Relaxed surfaces of Ge3NiCo2 (Cmmm)

Miller indices refer to the conventional cell with roughly a = 5.0 Å, b = 8.6 Å, c = 3.9 Å. A slab's termination, or an adsorbate's site, needn't be the most stable one. Unless it was free, the lattice is the bulk crystal's, which may come from another functional.

A (001) slab (6 Co, 9 Ge and 3 Ni atoms), relaxed in r2SCAN with the first 8 atoms held:
18
Lattice="4.8652 0 0 -2.3162 4.2785 0 0 0 23.8015" pbc="T T F"
Ge 2.474 1.424 5.71
Ge 0.075 2.854 5.71
Ge 0 0 7.652
Co 2.433 0 7.714
Co -1.158 2.139 7.714
Ni 1.274 2.139 7.768
Ge 2.51 1.403 9.673
Ge 0.039 2.875 9.673
Ge 0 0 11.64
Co 2.433 0 11.623
Co -1.158 2.139 11.623
Ni 1.274 2.139 11.676
Ge 2.533 1.389 13.605
Ge 0.016 2.889 13.605
Co 2.433 0 15.433
Co -1.158 2.139 15.433
Ni 1.274 2.139 15.449
Ge 0 0 15.758

A (001) slab with H added as an adsorbate (18 Co, 27 Ge, 1 H and 9 Ni atoms), relaxed in r2SCAN with the first 24 atoms held:
55
Lattice="-7.1814 4.2785 0 -0.2328 -8.5569 0 0 0 23.8015" pbc="T T F"
Ge -0.158 -5.703 5.71
Ge -4.94 -2.854 5.71
Ge -2.474 -1.424 5.71
Ge -7.256 1.424 5.71
Ge -2.391 1.424 5.71
Ge -4.791 2.854 5.71
Co -1.391 -6.418 7.714
Co -4.982 -4.278 7.714
Ge -2.549 -4.278 7.652
Co -0.116 -4.278 7.714
Co -3.707 -2.139 7.714
Ge -4.865 0 7.652
Co -2.433 0 7.714
Ge 0 0 7.652
Co -6.023 2.139 7.714
Ni -6.14 -2.139 7.768
Ni -1.274 -2.139 7.768
Ni -3.591 2.139 7.768
Ge -0.194 -5.682 9.673
Ge -4.904 -2.875 9.673
Ge -2.51 -1.403 9.673
Ge -7.221 1.403 9.673
Ge -2.355 1.403 9.673
Ge -4.826 2.875 9.673
Co -1.394 -6.416 11.623
Co -4.985 -4.278 11.634
Ge -2.548 -4.277 11.629
Co -3.707 -2.142 11.62
Co -7.297 0.001 11.62
Ge -4.866 -0.002 11.63
Co -2.437 0.002 11.623
Ge -0.004 0.002 11.634
Co -6.024 2.14 11.634
Ni -6.14 -2.14 11.672
Ni -1.273 -2.137 11.672
Ni -3.593 2.141 11.678
Ge -0.211 -5.669 13.593
Ge -4.882 -2.899 13.6
Ge -2.529 -1.394 13.592
Ge -7.189 1.395 13.6
Ge -2.347 1.398 13.604
Ge -4.851 2.891 13.618
Co -1.392 -6.405 15.412
Ni -6.139 -2.155 15.438
Co -3.696 -2.16 15.412
Ni -1.262 -2.134 15.437
Co -7.271 0 15.412
Co -2.442 -0.005 15.412
Co -4.973 -4.278 15.485
Co -6.022 2.136 15.484
Ni -3.58 2.13 15.494
Ge -2.514 -4.261 15.739
Ge -4.863 -0.039 15.738
Ge -0.027 0.016 15.729
H -5.056 -5.682 16.385

A (001) slab with Cl added as an adsorbate (1 Cl, 18 Co, 27 Ge and 9 Ni atoms), relaxed in r2SCAN with the first 24 atoms held:
55
Lattice="-7.1814 4.2785 0 -0.2328 -8.5569 0 0 0 23.8015" pbc="T T F"
Ge -0.158 -5.703 5.71
Ge -4.94 -2.854 5.71
Ge -2.474 -1.424 5.71
Ge -7.256 1.424 5.71
Ge -2.391 1.424 5.71
Ge -4.791 2.854 5.71
Co -1.391 -6.418 7.714
Co -4.982 -4.278 7.714
Ge -2.549 -4.278 7.652
Co -0.116 -4.278 7.714
Co -3.707 -2.139 7.714
Ge -4.865 0 7.652
Co -2.433 0 7.714
Ge 0 0 7.652
Co -6.023 2.139 7.714
Ni -6.14 -2.139 7.768
Ni -1.274 -2.139 7.768
Ni -3.591 2.139 7.768
Ge -0.194 -5.682 9.673
Ge -4.904 -2.875 9.673
Ge -2.51 -1.403 9.673
Ge -7.221 1.403 9.673
Ge -2.355 1.403 9.673
Ge -4.826 2.875 9.673
Co -1.391 -6.409 11.629
Co -4.997 -4.272 11.624
Ge -2.557 -4.274 11.637
Co -0.124 -4.282 11.629
Co -3.72 -2.128 11.624
Ge -4.863 0.002 11.631
Co -2.418 0.006 11.62
Ge -0.001 -0.003 11.631
Co -6.022 2.124 11.62
Ni -3.815 -6.411 11.673
Ni -6.148 -2.134 11.668
Ni -1.277 -2.15 11.673
Ge -2.538 -7.153 13.605
Ge -0.219 -5.667 13.633
Ge -4.913 -2.87 13.605
Ge -2.525 -1.387 13.581
Ge -7.197 1.359 13.605
Ge -4.847 2.881 13.581
Ni -3.804 -6.399 15.429
Co -5.005 -4.293 15.403
Ni -1.282 -2.165 15.429
Co -3.705 -2.112 15.403
Co -2.396 -0.01 15.407
Co -5.997 2.112 15.407
Co -1.386 -6.431 15.511
Ni -6.117 -2.153 15.486
Co -7.284 0.002 15.511
Ge -2.621 -4.236 15.688
Ge -4.781 0.048 15.703
Ge -7.183 4.182 15.703
Cl -0.183 -5.688 17.31

A (001) slab with Cl added as an adsorbate (1 Cl, 18 Co, 27 Ge and 9 Ni atoms), relaxed in r2SCAN with the first 24 atoms held:
55
Lattice="-7.1814 4.2785 0 -0.2328 -8.5569 0 0 0 23.8015" pbc="T T F"
Ge -0.158 -5.703 5.71
Ge -4.94 -2.854 5.71
Ge -2.474 -1.424 5.71
Ge -7.256 1.424 5.71
Ge -2.391 1.424 5.71
Ge -4.791 2.854 5.71
Co -1.391 -6.418 7.714
Co -4.982 -4.278 7.714
Ge -2.549 -4.278 7.652
Co -0.116 -4.278 7.714
Co -3.707 -2.139 7.714
Ge -4.865 0 7.652
Co -2.433 0 7.714
Ge 0 0 7.652
Co -6.023 2.139 7.714
Ni -6.14 -2.139 7.768
Ni -1.274 -2.139 7.768
Ni -3.591 2.139 7.768
Ge -0.194 -5.682 9.673
Ge -4.904 -2.875 9.673
Ge -2.51 -1.403 9.673
Ge -7.221 1.403 9.673
Ge -2.355 1.403 9.673
Ge -4.826 2.875 9.673
Co -1.391 -6.418 11.626
Co -4.982 -4.278 11.595
Ge -2.544 -4.279 11.634
Co -3.704 -2.155 11.629
Co -7.279 0 11.62
Ge -4.865 0 11.636
Co -2.452 0 11.62
Ge -0.005 0.001 11.634
Co -6.026 2.155 11.629
Ni -3.826 -6.407 11.677
Ni -6.137 -2.149 11.677
Ni -1.274 -2.139 11.673
Ge -0.203 -5.669 13.599
Ge -5.08 -5.644 13.619
Ge -4.883 -2.913 13.619
Ge -2.544 -1.392 13.598
Ge -7.186 1.392 13.598
Ge -2.346 1.391 13.599
Co -1.391 -6.418 15.415
Ni -6.145 -2.128 15.449
Co -3.693 -2.132 15.429
Ni -1.274 -2.139 15.437
Co -7.283 0.002 15.426
Co -2.447 -0.002 15.426
Co -6.038 2.132 15.429
Ni -3.586 2.128 15.449
Co -4.982 -4.278 15.498
Ge -2.495 -4.273 15.709
Ge -0.054 -0.006 15.709
Ge -4.865 0 15.767
Cl -4.982 -4.278 17.722

A (001) slab (18 Co, 27 Ge and 9 Ni atoms), relaxed in r2SCAN with the first 24 atoms held:
54
Lattice="-7.1814 4.2785 0 -0.2328 -8.5569 0 0 0 23.8015" pbc="T T F"
Ge -0.158 -5.703 5.71
Ge -4.94 -2.854 5.71
Ge -2.474 -1.424 5.71
Ge -7.256 1.424 5.71
Ge -2.391 1.424 5.71
Ge -4.791 2.854 5.71
Co -1.391 -6.418 7.714
Co -4.982 -4.278 7.714
Ge -2.549 -4.278 7.652
Co -0.116 -4.278 7.714
Co -3.707 -2.139 7.714
Ge -4.865 0 7.652
Co -2.433 0 7.714
Ge 0 0 7.652
Co -6.023 2.139 7.714
Ni -6.14 -2.139 7.768
Ni -1.274 -2.139 7.768
Ni -3.591 2.139 7.768
Ge -0.194 -5.682 9.673
Ge -4.904 -2.875 9.673
Ge -2.51 -1.403 9.673
Ge -7.221 1.403 9.673
Ge -2.355 1.403 9.673
Ge -4.826 2.875 9.673
Co -1.391 -6.417 11.624
Co -4.982 -4.279 11.624
Ge -2.549 -4.278 11.634
Co -0.117 -4.279 11.624
Co -3.707 -2.138 11.624
Ge -4.865 0 11.634
Co -2.431 0 11.623
Ge 0 0 11.634
Co -6.023 2.138 11.623
Ni -6.14 -2.139 11.673
Ni -1.274 -2.14 11.673
Ni -3.59 2.139 11.673
Ge -0.215 -5.669 13.603
Ge -4.882 -2.888 13.603
Ge -2.531 -1.39 13.603
Ge -7.198 1.39 13.603
Ge -2.333 1.39 13.603
Ge -4.848 2.888 13.603
Co -1.391 -6.418 15.43
Co -4.981 -4.279 15.429
Co -0.116 -4.279 15.43
Ni -6.139 -2.139 15.448
Co -3.707 -2.139 15.429
Ni -1.274 -2.139 15.448
Co -2.432 0 15.429
Co -6.023 2.139 15.429
Ni -3.59 2.139 15.448
Ge -2.549 -4.279 15.747
Ge -4.865 0 15.748
Ge 0 0 15.748
